Relaxed point defects in AgBO2 (Cc)

Each is one defect in a periodic cell, named by the atoms that it adds and removes. Nearby atoms may have rearranged, and its site needn't be the most stable one. Unless it was free, the lattice is the bulk crystal's, which may come from another functional.

Zn in place of one B atom (Ag18B17O36Zn, charge -1), loosely relaxed in r2SCAN:
72
Lattice="7.173 -6.1548 -4.27 7.173 6.1548 -4.27 4.8355 -6.1548 8.76" pbc="T T T"
B 10.19 0.674 -5.917
O 10.533 1.861 -5.374
O 9.751 -0.382 -5.147
O 13.635 -0.922 -4.868
Ag 11.546 -3.115 -4.287
Ag 9.252 3.107 -4.229
Ag 7.07 -3.422 -4.107
Ag 15.775 -3.248 -4.117
B 7.472 5.615 -3.996
B 9.835 -0.57 -3.772
B 14.038 -0.871 -3.584
O 6.728 -5.739 -3.406
O 5.963 -1.777 -3.271
O 10.299 -1.738 -3.295
O 8.023 4.554 -3.333
O 5.225 0.483 -3.063
O 11.386 -5.739 -2.993
O 14.643 -1.926 -2.949
O 9.443 0.459 -2.938
Ag 4.66 -2.944 -2.068
Ag 9.035 -2.912 -2.121
Ag 6.836 3.281 -2.078
Ag 13.237 -3.172 -2.035
B 5.196 0.64 -1.679
B 11.488 -5.623 -1.61
B 9.528 0.615 -1.56
Zn 7.008 -5.549 -1.549
B 15.983 -5.515 -1.468
O 11.98 -4.501 -1.061
O 5.668 1.765 -1.118
O 9.938 1.794 -1.051
O 16.351 -4.326 -0.958
O 8.001 -4.142 -0.856
O 4.672 -0.389 -0.921
O 11.092 -6.682 -0.814
O 13.421 -0.48 -0.783
O 9.192 -0.447 -0.745
Ag 6.557 -2.943 -0.013
Ag 10.63 -3.323 0.122
Ag 15.017 -3.155 0.172
B 4.681 -0.584 0.455
B 11.215 -6.808 0.57
B 9.229 -0.6 0.639
B 15.544 -6.727 0.701
O 5.153 -1.745 0.953
O 11.714 -7.942 1.092
O 15.901 -7.907 1.242
O 9.651 -1.754 1.182
O 13.794 -1.77 1.159
O 6.72 -5.811 1.356
O 10.817 -5.752 1.362
O 8.823 0.467 1.418
O 15.109 -5.659 1.466
Ag 3.925 -2.967 2.161
Ag 8.293 -3.015 2.215
Ag 10.409 -9.091 2.311
Ag 12.383 -2.916 2.263
Ag 14.545 -9.087 2.353
B 6.683 -5.582 2.704
B 10.827 -5.554 2.742
O 7.056 -4.389 3.218
O 11.168 -4.349 3.234
O 13.347 -10.524 3.292
O 12.535 -0.465 3.382
O 10.475 -6.618 3.549
O 8.403 -0.416 3.588
Ag 5.721 -3.203 4.346
Ag 9.919 -3.178 4.503
B 6.257 -6.758 4.859
B 10.448 -6.762 4.936
O 5.905 -5.642 5.586
B 5.819 -5.522 6.968
